Relaxed point defects in Be13C5N2 (Pnnm)

Each is one defect in a periodic cell, named by the atoms that it adds and removes. Nearby atoms may have rearranged, and its site needn't be the most stable one. Unless it was free, the lattice is the bulk crystal's, which may come from another functional.

One N vacancy (Be312C120N47), relaxed in r2SCAN:
479
Lattice="0 10.4086 0 0 -15.6129 -9.0229 -34.6105 0 0" pbc="T T T"
Be -28.954 -12.987 -7.521
C -21.09 -13.001 -7.525
Be -19.171 -13.005 -7.519
Be -15.422 -13.01 -7.52
Be -11.664 -12.988 -7.518
C -3.754 -13.01 -7.519
C -33.354 -11.277 -7.519
Be -31.475 -11.282 -7.519
Be -27.588 -11.298 -7.532
N -25.937 -11.284 -7.508
Be -20.429 -11.264 -7.515
C -18.563 -11.273 -7.52
Be -16.668 -11.273 -7.52
Be -12.91 -11.265 -7.518
C -11.04 -11.276 -7.519
Be -8.851 -11.279 -7.519
N -6.143 -11.278 -7.519
Be -4.366 -11.287 -7.519
Be -0.633 -11.278 -7.519
C -23.57 -9.55 -7.51
Be -10.271 -9.551 -7.521
Be -33.984 -9.543 -7.519
Be -30.25 -9.533 -7.52
N -28.462 -9.54 -7.52
Be -25.781 -9.533 -7.527
Be -21.689 -9.545 -7.51
Be -17.928 -9.538 -7.519
C -16.057 -9.539 -7.519
Be -14.169 -9.545 -7.518
N -8.659 -9.54 -7.519
Be -7.019 -9.536 -7.519
Be -3.141 -9.538 -7.519
C -1.254 -9.544 -7.519
Be -32.741 -7.809 -7.519
C -30.854 -7.81 -7.519
Be -28.956 -7.781 -7.521
Be -22.94 -7.825 -7.513
C -21.074 -7.804 -7.517
Be -19.175 -7.804 -7.519
Be -15.422 -7.806 -7.518
C -13.54 -7.808 -7.519
Be -11.664 -7.784 -7.52
Be -5.665 -7.831 -7.519
C -3.754 -7.806 -7.519
Be -1.875 -7.808 -7.519
C -33.354 -6.073 -7.519
Be -31.476 -6.077 -7.519
Be -27.606 -6.077 -7.521
N -25.961 -6.073 -7.519
Be -24.35 -6.065 -7.511
Be -20.426 -6.069 -7.521
C -18.556 -6.071 -7.52
Be -16.669 -6.07 -7.518
Be -12.91 -6.06 -7.52
C -11.039 -6.072 -7.519
Be -8.851 -6.074 -7.519
N -6.143 -6.074 -7.519
Be -4.366 -6.083 -7.519
Be -0.633 -6.073 -7.519
Be -21.684 -4.353 -7.526
Be -33.984 -4.338 -7.519
Be -30.251 -4.329 -7.519
N -28.462 -4.337 -7.517
Be -25.809 -4.342 -7.506
C -23.563 -4.335 -7.525
Be -17.928 -4.335 -7.519
C -16.057 -4.334 -7.52
Be -14.169 -4.34 -7.52
Be -10.271 -4.347 -7.517
N -8.659 -4.335 -7.519
Be -7.019 -4.332 -7.519
Be -3.141 -4.334 -7.519
C -1.254 -4.339 -7.519
Be -22.917 -2.65 -7.452
Be -32.741 -2.604 -7.518
C -30.853 -2.606 -7.518
C -13.541 -2.603 -7.519
Be -5.665 -2.627 -7.519
Be -1.875 -2.603 -7.519
Be -24.35 -11.206 -7.295
Be -32.737 -10.41 -6.016
C -30.842 -10.408 -6.016
Be -22.929 -10.352 -5.983
Be -15.426 -10.405 -6.015
C -13.551 -10.405 -6.015
Be -5.636 -10.388 -6.015
C -33.358 -8.676 -6.015
Be -31.484 -8.672 -6.016
Be -27.596 -8.672 -6.028
N -25.978 -8.681 -6.018
Be -24.342 -8.68 -6.003
Be -20.437 -8.672 -6.012
C -18.561 -8.669 -6.013
Be -16.667 -8.67 -6.014
Be -12.937 -8.682 -6.015
N -11.162 -8.673 -6.015
Be -8.447 -8.677 -6.015
C -6.265 -8.676 -6.015
Be -4.391 -8.665 -6.015
Be -0.632 -8.676 -6.015
Be -30.226 -6.952 -6.015
Be -33.984 -6.941 -6.015
C -28.343 -6.94 -6.017
Be -26.201 -6.939 -6.017
N -23.457 -6.932 -6.014
Be -21.668 -6.928 -6.013
Be -17.925 -6.935 -6.015
C -16.05 -6.937 -6.015
Be -14.162 -6.933 -6.015
Be -10.282 -6.932 -6.015
N -8.643 -6.937 -6.015
Be -7.03 -6.95 -6.015
Be -3.132 -6.946 -6.015
C -1.25 -6.94 -6.015
Be -32.737 -5.205 -6.015
C -30.844 -5.204 -6.015
Be -28.987 -5.232 -6.016
Be -22.956 -5.179 -6.018
C -21.06 -5.202 -6.02
Be -19.168 -5.201 -6.018
Be -15.428 -5.202 -6.016
C -13.551 -5.2 -6.016
Be -11.636 -5.226 -6.015
Be -5.637 -5.184 -6.015
C -3.765 -5.209 -6.015
Be -1.88 -5.207 -6.015
C -33.358 -3.472 -6.015
Be -31.484 -3.467 -6.015
Be -27.602 -3.473 -6.014
N -25.982 -3.483 -6.011
Be -24.349 -3.508 -6.007
Be -20.436 -3.468 -6.015
C -18.565 -3.464 -6.018
Be -16.67 -3.467 -6.017
Be -12.936 -3.477 -6.015
N -11.161 -3.47 -6.016
Be -8.444 -3.473 -6.015
C -6.266 -3.472 -6.015
Be -4.392 -3.461 -6.015
Be -0.632 -3.471 -6.015
Be -33.984 -1.737 -6.015
Be -30.225 -1.747 -6.015
C -28.336 -1.737 -6.016
Be -26.209 -1.747 -6.001
N -23.449 -1.711 -6.024
Be -21.659 -1.706 -6.009
Be -17.93 -1.731 -6.015
C -16.053 -1.732 -6.016
Be -14.16 -1.727 -6.015
Be -10.281 -1.727 -6.015
N -8.643 -1.732 -6.015
Be -7.029 -1.744 -6.015
Be -3.133 -1.742 -6.015
C -1.25 -1.736 -6.015
Be -28.98 -0.028 -6.022
C -21.056 0.008 -6.009
Be -19.172 0.005 -6.011
Be -11.636 -0.022 -6.015
C -3.765 -0.005 -6.015
Be -1.88 -0.003 -6.015
Be -24.35 -6.047 -4.552
Be -28.951 -7.785 -4.513
C -21.074 -7.794 -4.507
Be -19.174 -7.799 -4.509
Be -15.422 -7.805 -4.512
Be -11.664 -7.784 -4.51
C -3.754 -7.806 -4.511
C -33.354 -6.073 -4.511
Be -31.475 -6.078 -4.511
Be -27.606 -6.071 -4.515
N -25.961 -6.075 -4.515
Be -20.425 -6.06 -4.514
C -18.556 -6.068 -4.513
Be -16.669 -6.068 -4.513
Be -12.91 -6.06 -4.511
C -11.039 -6.072 -4.511
Be -8.851 -6.074 -4.512
N -6.143 -6.074 -4.511
Be -4.366 -6.083 -4.511
Be -0.633 -6.074 -4.512
Be -33.983 -4.339 -4.511
Be -30.25 -4.331 -4.51
N -28.465 -4.341 -4.512
Be -25.804 -4.34 -4.506
C -23.567 -4.327 -4.523
Be -21.682 -4.332 -4.524
Be -17.928 -4.333 -4.514
C -16.056 -4.333 -4.512
Be -14.169 -4.34 -4.511
Be -10.271 -4.347 -4.513
N -8.659 -4.335 -4.511
Be -7.019 -4.332 -4.511
Be -3.141 -4.334 -4.511
C -1.254 -4.34 -4.511
Be -32.741 -2.605 -4.511
C -30.852 -2.606 -4.512
Be -28.951 -2.58 -4.509
Be -22.946 -2.617 -4.512
C -21.074 -2.59 -4.516
Be -19.174 -2.595 -4.514
Be -15.422 -2.601 -4.511
C -13.54 -2.603 -4.512
Be -11.664 -2.579 -4.512
Be -5.665 -2.627 -4.511
C -3.754 -2.602 -4.511
Be -1.875 -2.603 -4.511
C -33.354 -0.869 -4.512
Be -31.475 -0.874 -4.512
Be -27.606 -0.867 -4.508
N -25.961 -0.871 -4.508
Be -20.425 -0.856 -4.509
C -18.556 -0.863 -4.51
Be -16.669 -0.864 -4.509
Be -12.91 -0.856 -4.512
C -11.039 -0.867 -4.511
Be -8.851 -0.87 -4.511
N -6.143 -0.87 -4.512
Be -4.366 -0.879 -4.512
Be -0.633 -0.869 -4.511
Be -24.35 -0.842 -4.47
Be -33.983 0.866 -4.511
Be -30.25 0.873 -4.513
N -28.465 0.863 -4.511
Be -25.804 0.865 -4.517
C -23.567 0.877 -4.5
Be -21.682 0.872 -4.499
Be -17.928 0.871 -4.509
C -16.056 0.871 -4.51
Be -14.169 0.865 -4.512
Be -10.271 0.858 -4.51
N -8.659 0.869 -4.511
Be -7.019 0.872 -4.512
Be -3.141 0.87 -4.512
C -1.254 0.865 -4.511
Be -32.741 2.6 -4.511
C -30.852 2.598 -4.511
Be -22.946 2.587 -4.511
C -13.54 2.601 -4.511
Be -5.665 2.577 -4.511
Be -1.875 2.601 -4.512
C -21.056 -5.196 -3.014
Be -19.172 -5.199 -3.011
Be -15.426 -5.201 -3.008
C -13.551 -5.2 -3.008
Be -5.636 -5.184 -3.008
Be -22.929 -5.148 -3.04
C -33.358 -3.472 -3.008
Be -31.484 -3.467 -3.007
Be -27.596 -3.467 -2.995
N -25.978 -3.477 -3.005
Be -24.342 -3.476 -3.02
Be -20.437 -3.468 -3.011
C -18.561 -3.464 -3.009
Be -16.667 -3.466 -3.009
Be -12.937 -3.478 -3.008
N -11.162 -3.469 -3.008
Be -8.447 -3.473 -3.008
C -6.265 -3.472 -3.008
Be -4.391 -3.461 -3.008
Be -0.632 -3.471 -3.008
Be -33.984 -1.737 -3.008
Be -30.226 -1.748 -3.007
C -28.343 -1.736 -3.006
Be -26.201 -1.735 -3.006
N -23.457 -1.727 -3.009
Be -21.668 -1.724 -3.009
Be -17.925 -1.731 -3.007
C -16.05 -1.733 -3.008
Be -14.162 -1.728 -3.008
Be -10.282 -1.727 -3.008
N -8.643 -1.733 -3.008
Be -7.03 -1.745 -3.008
Be -3.132 -1.742 -3.008
C -1.25 -1.736 -3.008
Be -32.737 -0.001 -3.008
C -30.844 0.001 -3.008
Be -28.987 -0.028 -3.007
Be -22.956 0.026 -3.005
C -21.06 0.002 -3.003
Be -19.168 0.003 -3.005
Be -15.428 0.002 -3.007
C -13.551 0.004 -3.007
Be -11.636 -0.022 -3.008
Be -5.637 0.02 -3.008
C -3.765 -0.005 -3.008
Be -1.88 -0.003 -3.008
C -33.358 1.732 -3.008
Be -31.484 1.738 -3.008
Be -27.602 1.731 -3.009
N -25.982 1.722 -3.012
Be -24.349 1.697 -3.016
Be -20.436 1.737 -3.008
C -18.565 1.741 -3.005
Be -16.67 1.738 -3.006
Be -12.936 1.727 -3.007
N -11.161 1.734 -3.007
Be -8.444 1.732 -3.008
C -6.266 1.733 -3.008
Be -4.392 1.743 -3.008
Be -0.632 1.733 -3.008
Be -33.984 3.467 -3.008
Be -30.225 3.458 -3.008
C -28.336 3.468 -3.007
Be -26.209 3.457 -3.022
N -23.449 3.494 -2.999
Be -21.659 3.498 -3.014
Be -17.93 3.474 -3.008
C -16.053 3.472 -3.007
Be -14.16 3.477 -3.008
Be -10.281 3.477 -3.008
N -8.643 3.472 -3.008
Be -7.029 3.46 -3.008
Be -3.133 3.463 -3.008
C -1.25 3.468 -3.008
Be -32.737 5.203 -3.007
C -30.842 5.205 -3.007
Be -28.98 5.176 -3.001
Be -11.636 5.182 -3.008
C -3.765 5.2 -3.008
Be -1.88 5.201 -3.008
Be -24.35 4.407 -1.728
Be -22.917 2.554 -1.571
Be -28.956 -2.577 -1.502
C -21.074 -2.6 -1.506
Be -19.175 -2.599 -1.504
Be -15.422 -2.601 -1.505
Be -11.664 -2.58 -1.503
C -3.754 -2.602 -1.504
C -33.354 -0.868 -1.504
Be -31.476 -0.873 -1.504
Be -27.606 -0.873 -1.502
N -25.961 -0.869 -1.504
Be -24.35 -0.861 -1.511
Be -20.426 -0.864 -1.502
C -18.556 -0.866 -1.503
Be -16.669 -0.866 -1.505
Be -12.91 -0.856 -1.503
C -11.039 -0.868 -1.504
Be -8.851 -0.87 -1.504
N -6.143 -0.87 -1.504
Be -4.366 -0.879 -1.504
Be -0.633 -0.869 -1.504
Be -33.984 0.866 -1.504
Be -30.251 0.876 -1.504
N -28.462 0.868 -1.506
Be -25.809 0.862 -1.517
C -23.563 0.87 -1.498
Be -21.684 0.851 -1.497
Be -17.928 0.869 -1.504
C -16.057 0.871 -1.503
Be -14.169 0.864 -1.503
Be -10.271 0.858 -1.506
N -8.659 0.869 -1.504
Be -7.019 0.872 -1.503
Be -3.141 0.87 -1.504
C -1.254 0.865 -1.504
Be -32.741 2.6 -1.504
C -30.853 2.598 -1.505
Be -28.954 2.626 -1.502
C -21.09 2.612 -1.498
Be -19.171 2.608 -1.504
Be -15.422 2.603 -1.503
C -13.541 2.601 -1.504
Be -11.664 2.625 -1.504
Be -5.665 2.577 -1.504
C -3.754 2.603 -1.504
Be -1.875 2.601 -1.504
C -33.354 4.336 -1.504
Be -31.475 4.331 -1.504
Be -27.588 4.315 -1.491
N -25.937 4.329 -1.515
Be -20.429 4.348 -1.508
C -18.563 4.34 -1.503
Be -16.668 4.34 -1.503
Be -12.91 4.348 -1.505
C -11.04 4.337 -1.504
Be -8.851 4.334 -1.504
N -6.143 4.335 -1.504
Be -4.366 4.326 -1.504
Be -0.633 4.335 -1.504
Be -33.984 6.07 -1.504
Be -30.25 6.08 -1.503
N -28.462 6.073 -1.503
Be -25.781 6.08 -1.496
C -23.57 6.062 -1.513
Be -21.689 6.068 -1.513
Be -17.928 6.075 -1.504
C -16.057 6.074 -1.504
Be -14.169 6.068 -1.505
Be -10.271 6.062 -1.502
N -8.659 6.073 -1.504
Be -7.019 6.077 -1.504
Be -3.141 6.075 -1.504
C -1.254 6.069 -1.504
Be -32.741 7.804 -1.503
C -30.854 7.803 -1.503
Be -22.94 7.788 -1.51
C -13.54 7.805 -1.503
Be -5.665 7.782 -1.504
Be -1.875 7.805 -1.504
Be -32.737 0 0
C -30.843 0.003 0
Be -15.426 0.003 0
C -13.551 0.003 0
Be -5.636 0.021 0
Be -24.341 1.569 0
C -33.358 1.733 0
Be -31.484 1.738 0
N -25.958 1.725 0
Be -20.438 1.729 0
C -18.567 1.74 0
Be -16.666 1.738 0
Be -12.937 1.726 0
N -11.163 1.736 0
Be -8.447 1.731 0
C -6.265 1.732 0
Be -4.391 1.743 0
Be -0.632 1.733 0
Be -27.581 1.767 0
Be -33.984 3.468 0
Be -30.227 3.459 0
C -28.347 3.47 0
Be -26.073 3.474 0
Be -21.65 3.474 0
Be -17.926 3.473 0
C -16.053 3.471 0
Be -14.161 3.476 0
Be -10.282 3.477 0
N -8.643 3.471 0
Be -7.03 3.459 0
Be -3.132 3.463 0
C -1.25 3.468 0
Be -32.737 5.204 0
C -30.844 5.206 0
Be -28.979 5.177 0
C -21.087 5.195 0
Be -19.165 5.205 0
Be -15.427 5.207 0
C -13.552 5.208 0
Be -11.636 5.182 0
Be -5.637 5.225 0
C -3.765 5.2 0
Be -1.88 5.201 0
Be -22.959 5.264 0
C -33.359 6.937 0
Be -31.485 6.943 0
Be -27.594 6.944 0
N -25.973 6.935 0
Be -24.336 6.94 0
Be -20.439 6.94 0
C -18.567 6.939 0
Be -16.67 6.939 0
Be -12.935 6.931 0
N -11.161 6.938 0
Be -8.443 6.936 0
C -6.266 6.937 0
Be -4.392 6.948 0
Be -0.632 6.937 0
Be -33.984 8.672 0
Be -30.226 8.666 0
C -28.344 8.676 0
Be -26.19 8.678 0
N -23.449 8.666 0
Be -21.66 8.674 0
Be -17.93 8.675 0
C -16.052 8.674 0
Be -14.16 8.68 0
Be -10.281 8.681 0
N -8.643 8.676 0
Be -7.029 8.664 0
Be -3.133 8.667 0
C -1.25 8.673 0
Be -28.979 10.39 0
Be -22.941 10.404 0
C -21.058 10.404 0
Be -19.172 10.406 0
Be -11.636 10.386 0
C -3.765 10.404 0
Be -1.88 10.406 0
